Relaxed structures from a DFT study of an O vacancy in a stack of amorphous Ta2O5 between TiN(001) electrodes

They can include metastable forms and reference structures, such as a clean host or a free molecule. Learned potentials proposed many of the starting structures, and made any amorphous part.

A periodic cell (N65O99Ta40Ti65, net moment 0.6 μB), relaxed in HSE06:
269
Lattice="10.79 0 0 0 10.79 0 -0.1678 -0.109 26.7477" pbc="T T T"
N 1.428 1.347 0.047
N 5.565 2.14 0.02
Ti 1.091 3.463 0.032
N 3.07 3.805 0.033
Ti 2.727 5.827 0.003
N 10.511 9.644 0.016
Ti 5.968 0.019 0.077
N 8.04 0.495 0.086
Ti 10.097 0.846 0.059
Ti 7.665 2.532 0.107
Ti 5.091 4.289 0.068
N 7.222 4.677 0.091
N 0.579 5.476 0.07
N 4.722 6.316 0.088
Ti 6.711 6.682 0.104
Ti 0.132 7.533 0.12
Ti 4.272 8.361 0.122
Ti 8.499 9.319 0.099
Ti 1.754 10.142 0.126
N 3.886 10.481 0.161
Ti 9.666 3.058 2.023
Ti 8.882 7.07 2.026
Ti 6.315 8.841 2.019
N 10.116 0.924 2.118
N 3.476 1.763 2.12
Ti 5.554 2.133 2.106
N 7.61 2.574 2.141
N 0.992 3.415 2.09
N 5.147 4.23 2.12
N 9.287 5.068 2.118
Ti 0.554 5.52 2.131
N 2.651 5.893 2.114
N 6.779 6.731 2.107
N 0.172 7.568 2.129
Ti 2.263 7.984 2.101
N 8.446 9.211 2.094
Ti 10.544 9.607 2.143
N 1.815 10.052 2.14
N 5.972 0.097 2.166
Ti 8.032 0.54 2.197
Ti 1.431 1.317 2.18
Ti 3.077 3.828 2.172
Ti 7.222 4.618 2.153
Ti 4.715 6.291 2.16
N 4.3 8.391 2.181
Ti 3.873 10.495 2.179
Ti 0.12 7.568 4.134
N 1.398 1.339 4.233
N 5.555 2.158 4.242
Ti 7.635 2.546 4.17
N 9.699 3.002 4.202
Ti 0.993 3.398 4.175
N 3.054 3.821 4.227
Ti 5.108 4.278 4.21
N 7.219 4.661 4.209
N 4.718 6.316 4.232
Ti 6.781 6.784 4.23
N 8.88 7.147 4.202
N 2.221 7.974 4.238
N 6.388 8.807 4.227
Ti 8.469 9.241 4.172
Ti 1.776 10.065 4.191
Ti 5.982 0.047 4.318
N 8.045 0.5 4.254
Ti 10.123 0.93 4.287
Ti 3.457 1.787 4.306
Ti 9.3 5.047 4.323
N 0.565 5.491 4.252
Ti 2.658 5.872 4.292
Ti 4.338 8.342 4.255
N 10.524 9.633 4.285
N 3.884 10.466 4.279
Ti 8.02 0.519 6.322
Ti 1.414 1.314 6.285
N 7.636 2.579 6.335
Ti 9.668 3.039 6.339
Ti 3.037 3.825 6.28
N 5.126 4.251 6.312
Ti 7.236 4.629 6.267
N 9.267 5.086 6.339
N 2.641 5.907 6.347
Ti 4.729 6.38 6.336
N 6.801 6.745 6.34
Ti 8.856 7.123 6.338
N 0.147 7.556 6.34
Ti 2.207 7.982 6.342
N 1.807 10.054 6.33
N 5.97 0.082 6.377
N 10.116 0.915 6.374
N 3.477 1.755 6.361
Ti 5.583 2.128 6.38
N 0.965 3.413 6.364
Ti 0.525 5.537 6.371
N 4.309 8.394 6.382
Ti 6.415 8.863 6.369
N 8.456 9.215 6.377
Ti 3.895 10.438 6.38
Ti 10.546 9.557 6.452
Ti 5.149 4.372 8.314
N 7.197 4.653 8.282
Ti 9.222 5.046 8.345
Ti 2.699 5.861 8.347
Ti 6.13 0.039 8.41
N 8.058 0.531 8.448
Ti 10.113 1.012 8.412
N 1.396 1.348 8.397
Ti 3.34 1.897 8.37
N 5.558 2.209 8.441
N 9.708 3.006 8.446
N 3.027 3.841 8.358
Ti 6.759 6.752 8.449
N 8.872 7.146 8.406
N 2.23 7.971 8.383
Ti 1.774 10.021 8.427
Ti 7.689 2.642 8.488
Ti 0.946 3.333 8.459
N 4.698 6.31 8.479
Ti 0.146 7.548 8.51
Ti 4.338 8.276 8.48
N 6.395 8.789 8.486
N 10.492 9.647 8.467
N 3.895 10.477 8.495
N 0.574 5.449 8.57
Ti 8.422 9.151 8.557
O 4.844 4.073 10.336
O 5.82 0.293 10.431
O 3.623 1.707 10.398
O 6.728 6.176 10.404
Ta 5.697 2.249 10.491
O 9.341 5.112 10.487
Ta 10.683 9.474 10.524
O 1.829 10.031 10.499
Ta 3.704 10.541 10.482
O 10.4 0.794 10.634
O 7.373 3.208 10.616
O 0.848 3.419 10.618
O 0.267 7.501 10.604
Ta 0.503 5.574 10.661
O 2.495 5.615 10.735
O 4.28 8.691 10.688
O 8.684 9.215 10.672
Ta 7.716 5.218 11.545
Ta 4.064 5.057 11.728
Ta 0.411 2.016 11.866
O 4.482 6.729 12.343
O 8.214 6.983 12.322
O 5.473 2 12.394
O 4.313 10.554 12.509
O 6.036 4.633 12.581
O 0.139 5.278 12.574
O 10.33 9.334 12.554
O 1.449 0.679 12.653
Ta 8.332 8.805 12.651
Ta 4.304 8.571 12.764
O 6.359 9.189 12.771
O 9.742 2.522 12.92
O 2.451 8.829 13
O 3.409 4.035 13.072
O 8.007 0.14 13.151
Ta 6.066 0.455 13.266
O 1.223 3.159 13.576
O 8.352 4.565 13.551
Ta 1.068 9.927 13.869
Ta 10.379 4.247 14.055
O 7.078 2.207 14.241
Ta 6.574 4.182 14.421
O 10.356 0.255 14.546
O 8.694 8.511 14.51
O 4.509 8.139 14.607
Ta 8.794 1.245 14.694
Ta 2.674 3.762 14.888
O 6.081 5.96 14.88
O 0.508 8.407 14.92
O 5.524 0.048 14.991
O 9.99 5.939 15.036
O 4.89 3.572 15.274
O 3.298 5.568 15.299
O 2.065 10.534 15.354
O 9.497 2.947 15.485
O 0.925 4.24 15.641
Ta 9.853 7.596 15.745
O 2.838 2.187 15.896
Ta 4.599 6.77 15.9
O 7.909 0.385 16.026
O 7.119 4.115 16.445
O 8.12 7.335 16.821
Ta 6.053 10.584 16.854
Ta 2.051 0.779 16.962
O 0.419 1.573 16.953
O 5.394 8.802 17.036
O 3.309 7.39 17.209
O 5.545 1.62 17.287
Ta 5.476 3.45 17.333
Ta 10.337 3.381 17.322
O 5.641 5.887 17.405
O 9.253 4.955 17.5
O -0.027 7.81 17.517
Ta 7.579 5.851 17.692
O 3.68 3.897 17.788
O 1.976 9.799 17.93
Ta 3.738 8.881 18.238
O 1.01 4.023 18.253
O 7.26 10.466 18.346
O 10.121 10.235 18.465
O 2.361 1.564 18.833
O 9.515 2.683 18.812
O 6.085 3.657 19.097
Ta 0.476 8.769 19.052
Ta 2.559 3.746 19.302
O 7.803 6.391 19.49
Ta 8.617 10.333 19.645
O 4.958 8.891 19.697
O 2.389 8.164 19.752
O 2.703 5.409 20.003
O 9.444 8.56 19.989
O 0.343 7.054 20.28
O 1.059 10.381 20.365
O 6.031 1.059 20.459
O 3.84 2.821 20.497
O 9.709 4.831 20.559
Ta 2.15 0.967 20.723
O 9.202 0.98 20.694
Ta 9.277 6.633 20.716
O 1.233 2.945 20.803
Ta 9.398 2.913 20.802
O 7.374 9.575 20.899
Ta 5.714 2.88 20.976
Ta 5.553 10.066 21.034
O 3.678 0.042 21.118
O 7.661 3.172 21.14
Ta 2.153 6.846 21.257
O 5.588 4.537 22.079
O 3.781 6.492 22.138
O 1.103 5.403 22.233
O 8.898 6.839 22.498
O 1.529 1.33 22.619
O 9.993 2.974 22.645
O 5.506 2.026 22.73
O 1.808 8.034 22.716
O 5.486 9.255 22.698
Ta 1.347 3.643 22.803
O 10.358 9.871 22.76
O 3.1 3.917 23.071
Ta 4.634 5.345 23.444
Ta 0.484 0.144 23.741
O 5.811 6.699 24.181
Ta 9.038 6.948 24.51
O 7.87 8.515 24.481
Ta 5.907 8.774 24.539
Ta 5.442 1.939 24.588
O 0.664 3.413 24.619
O 9.031 5.006 24.576
Ta 2.138 7.835 24.599
O 7.505 2.469 24.718
Ta 9.352 3.036 24.676
O 2.817 6.052 24.692
O 0.047 7.406 24.723
O 5.863 -0.021 24.782
O 9.948 1.058 24.753
O 3.608 1.607 24.825
O 5.112 3.963 24.783
O 3.96 8.473 24.774
O 1.604 9.824 24.791
N 8.691 7.044 26.619
Ti 3.27 1.633 26.661
N 9.558 2.893 26.704
Ti 9.079 4.953 26.696
N 2.034 7.859 26.717
N 6.188 8.65 26.655

A periodic cell (N65O99Ta40Ti65, net moment 0.2 μB), relaxed in HSE06:
269
Lattice="10.79 0 0 0 10.79 0 -0.1678 -0.109 26.7477" pbc="T T T"
N 1.408 1.318 0.047
N 5.546 2.111 0.025
Ti 1.062 3.432 0.037
N 3.049 3.775 0.046
Ti 2.701 5.793 0.002
N 10.49 9.616 0.024
N 8.021 0.466 0.084
Ti 10.075 0.825 0.063
Ti 7.651 2.499 0.103
Ti 5.072 4.255 0.075
N 7.202 4.643 0.099
N 0.557 5.445 0.069
N 4.699 6.285 0.086
Ti 6.684 6.646 0.101
Ti 0.119 7.494 0.124
Ti 4.254 8.333 0.117
Ti 8.481 9.292 0.089
Ti 1.734 10.113 0.133
Ti 5.955 10.784 0.082
N 3.866 10.45 0.162
Ti 9.652 3.03 2.025
Ti 8.863 7.045 2.036
Ti 6.295 8.801 2.018
N 10.097 0.892 2.122
N 3.456 1.733 2.12
Ti 5.531 2.117 2.117
N 7.596 2.542 2.148
N 0.975 3.385 2.099
N 5.126 4.198 2.128
N 9.269 5.037 2.124
Ti 0.538 5.492 2.134
N 2.631 5.863 2.116
N 6.758 6.699 2.11
N 0.155 7.538 2.131
Ti 2.241 7.965 2.113
N 8.428 9.178 2.093
Ti 10.53 9.573 2.147
N 1.797 10.022 2.142
N 5.954 0.064 2.169
Ti 8.018 0.497 2.197
Ti 1.415 1.283 2.181
Ti 3.054 3.787 2.18
Ti 7.202 4.591 2.156
Ti 4.696 6.244 2.157
N 4.28 8.358 2.185
Ti 3.852 10.468 2.178
Ti 0.105 7.523 4.135
N 8.026 0.468 4.249
N 1.38 1.309 4.235
N 5.536 2.126 4.236
Ti 7.627 2.51 4.197
N 9.68 2.97 4.19
Ti 0.958 3.377 4.196
N 3.04 3.793 4.227
Ti 5.102 4.254 4.216
N 7.203 4.628 4.215
N 4.705 6.287 4.239
Ti 6.764 6.752 4.225
N 8.86 7.112 4.207
N 2.203 7.942 4.238
N 6.373 8.774 4.22
Ti 8.448 9.212 4.181
Ti 1.762 10.026 4.187
Ti 5.966 0.013 4.31
Ti 10.103 0.904 4.28
Ti 3.445 1.754 4.303
Ti 9.271 5.011 4.326
N 0.544 5.461 4.26
Ti 2.642 5.846 4.289
Ti 4.324 8.311 4.271
N 10.508 9.6 4.283
N 3.868 10.435 4.279
Ti 8.005 0.474 6.306
Ti 1.411 1.279 6.281
Ti 5.546 2.094 6.347
N 7.621 2.545 6.342
Ti 9.672 3.01 6.321
Ti 3.017 3.791 6.285
N 5.112 4.22 6.309
Ti 7.212 4.611 6.275
N 9.255 5.056 6.348
N 2.628 5.879 6.347
Ti 4.702 6.337 6.349
N 6.783 6.713 6.345
Ti 8.847 7.099 6.34
N 0.132 7.531 6.34
Ti 2.191 7.95 6.339
N 1.794 10.021 6.331
N 5.951 0.044 6.365
N 10.106 0.885 6.364
N 3.457 1.724 6.364
N 0.953 3.387 6.356
Ti 0.52 5.521 6.389
N 4.29 8.361 6.373
Ti 6.396 8.82 6.365
N 8.444 9.186 6.378
Ti 10.534 9.532 6.444
Ti 3.874 10.416 6.382
Ti 5.158 4.343 8.309
N 7.183 4.616 8.319
Ti 6.098 0.001 8.392
N 8.044 0.485 8.419
Ti 10.099 0.983 8.401
N 1.381 1.323 8.389
Ti 3.312 1.873 8.372
N 5.542 2.164 8.422
Ti 7.726 2.56 8.439
N 9.676 2.978 8.45
Ti 0.908 3.316 8.429
N 3.016 3.811 8.37
Ti 9.175 5.008 8.36
Ti 2.683 5.838 8.36
N 8.857 7.126 8.405
N 2.214 7.947 8.39
Ti 4.334 8.249 8.441
Ti 1.778 9.984 8.436
N 4.694 6.277 8.487
Ti 6.747 6.739 8.47
Ti 0.137 7.524 8.507
N 6.38 8.761 8.494
Ti 8.395 9.138 8.521
N 10.484 9.621 8.469
N 3.887 10.439 8.498
N 0.547 5.428 8.552
O 4.95 4.072 10.327
O 5.79 0.249 10.428
O 3.572 1.665 10.387
O 7.447 2.707 10.401
O 6.736 6.297 10.448
Ta 5.671 2.201 10.471
O 9.284 5.133 10.525
Ta 10.696 9.48 10.523
O 1.828 10 10.52
Ta 3.707 10.506 10.488
O 10.419 0.799 10.628
O 0.823 3.454 10.601
Ta 0.508 5.578 10.625
O 0.25 7.509 10.597
O 2.524 5.666 10.699
O 8.699 9.248 10.717
O 4.299 8.679 10.79
Ta 4.144 5.167 11.634
Ta 7.803 5.542 11.691
Ta 0.414 2.042 11.846
O 5.453 2.068 12.382
O 6.161 4.687 12.523
O 4.526 6.766 12.476
O 8.265 7.154 12.452
O 4.339 10.607 12.538
O 0.104 5.39 12.551
O 10.401 9.431 12.576
O 1.481 0.751 12.675
Ta 8.443 9.045 12.715
Ta 4.398 8.632 12.834
O 6.402 9.29 12.833
O 9.753 2.546 12.93
O 3.483 4.098 12.916
O 8.075 0.23 13.123
O 2.541 8.885 13.101
Ta 6.09 0.537 13.251
O 1.222 3.3 13.418
O 8.404 4.647 13.593
Ta 10.387 4.359 14.038
Ta 1.202 10.016 13.951
O 7.163 2.281 14.141
Ta 6.581 4.156 14.395
O 10.442 0.332 14.594
Ta 8.918 1.365 14.646
O 8.762 8.663 14.562
Ta 2.65 3.821 14.701
O 4.647 8.254 14.735
O 6.129 5.98 14.809
O 0.562 8.507 14.937
O 5.581 0.288 14.988
O 10.041 6.053 15.032
O 4.89 3.564 15.192
O 3.273 5.622 15.169
O 2.205 10.562 15.431
O 2.753 2.214 15.52
O 9.57 3.008 15.482
O 0.955 4.313 15.562
Ta 4.639 6.698 15.774
Ta 9.905 7.692 15.773
O 7.97 0.571 15.996
O 7.034 4.113 16.423
O 8.215 7.367 16.847
Ta 6.156 0.426 16.866
O 0.681 1.732 16.946
Ta 2.348 0.952 16.958
O 4.407 1.421 17.241
Ta 5.449 3.16 17.237
O 3.492 7.395 17.228
Ta 10.437 3.414 17.339
O 5.722 6.167 17.338
O 9.246 4.914 17.445
O 0.069 7.891 17.525
O 4.904 9.802 17.453
Ta 7.587 5.857 17.64
O 3.644 3.83 17.755
O 2.165 9.953 17.981
O 1.022 4.194 18.286
O 7.301 0.08 18.37
Ta 3.658 8.78 18.392
O 10.115 10.293 18.469
O 9.645 2.671 18.831
O 2.307 1.644 18.912
O 6.022 3.4 18.98
Ta 0.423 8.821 19.111
Ta 2.594 3.775 19.284
O 7.777 6.341 19.458
Ta 8.601 10.422 19.638
O 2.297 8.144 19.768
O 9.386 8.575 19.918
O 4.899 8.652 19.856
O 2.758 5.449 20.017
O 0.283 7.099 20.346
O 1.012 10.395 20.385
O 5.968 0.989 20.518
O 3.836 2.855 20.536
O 9.693 4.865 20.582
Ta 2.124 0.975 20.733
O 9.201 0.992 20.748
Ta 9.214 6.657 20.715
Ta 9.414 2.946 20.794
O 1.213 2.96 20.839
O 7.329 9.55 20.785
O 3.646 -0.011 21.037
Ta 5.707 2.803 20.974
O 7.648 3.178 21.029
Ta 5.509 9.954 21.061
Ta 2.098 6.774 21.314
O 5.616 4.524 22.071
O 3.739 6.464 22.212
O 1.079 5.383 22.253
O 8.827 6.853 22.497
O 1.524 1.325 22.64
O 9.961 2.988 22.65
O 5.502 2.026 22.746
O 1.796 8.035 22.723
O 5.511 9.205 22.724
Ta 1.348 3.599 22.825
O 10.345 9.854 22.758
O 3.093 3.913 23.085
Ta 4.675 5.308 23.431
Ta 0.466 0.121 23.75
O 5.846 6.66 24.212
Ta 9.011 6.93 24.516
O 7.881 8.527 24.529
Ta 5.427 1.909 24.608
O 0.654 3.366 24.626
O 9.01 4.986 24.581
Ta 2.126 7.807 24.603
Ta 5.903 8.741 24.599
O 7.487 2.44 24.72
Ta 9.332 3.014 24.683
O 2.74 6.019 24.741
O 0.018 7.38 24.722
O 5.838 -0.053 24.789
O 9.927 1.03 24.75
O 3.588 1.58 24.829
O 5.095 3.936 24.792
O 3.948 8.428 24.766
O 1.576 9.798 24.804
N 8.675 7.007 26.619
Ti 3.249 1.603 26.667
N 9.541 2.86 26.716
Ti 9.063 4.913 26.703
N 2.01 7.835 26.727
N 6.176 8.617 26.686
